Relaxed structures from a DFT study of rutile TiO2; (001) film strained 25% of the way to the lattice of RuO2

They can include metastable forms, forms that only their symmetry keeps from distorting, and reference structures, such as a clean host or a free molecule. Many lattices were held, and may come from another functional. Learned potentials proposed many of the starting structures, and made any amorphous part.

A crystal, started in the rutile structure (TiO2), relaxed in r2SCAN+rVV10 while clamped as a (001) film:
{"group": "P4_2/mnm", "cell": {"a": 4.554, "c": 2.963}, "sites": [["O", "4f", 0.1958, 0.1958, 0], ["Ti", "2b", 0, 0, 0.5]]}
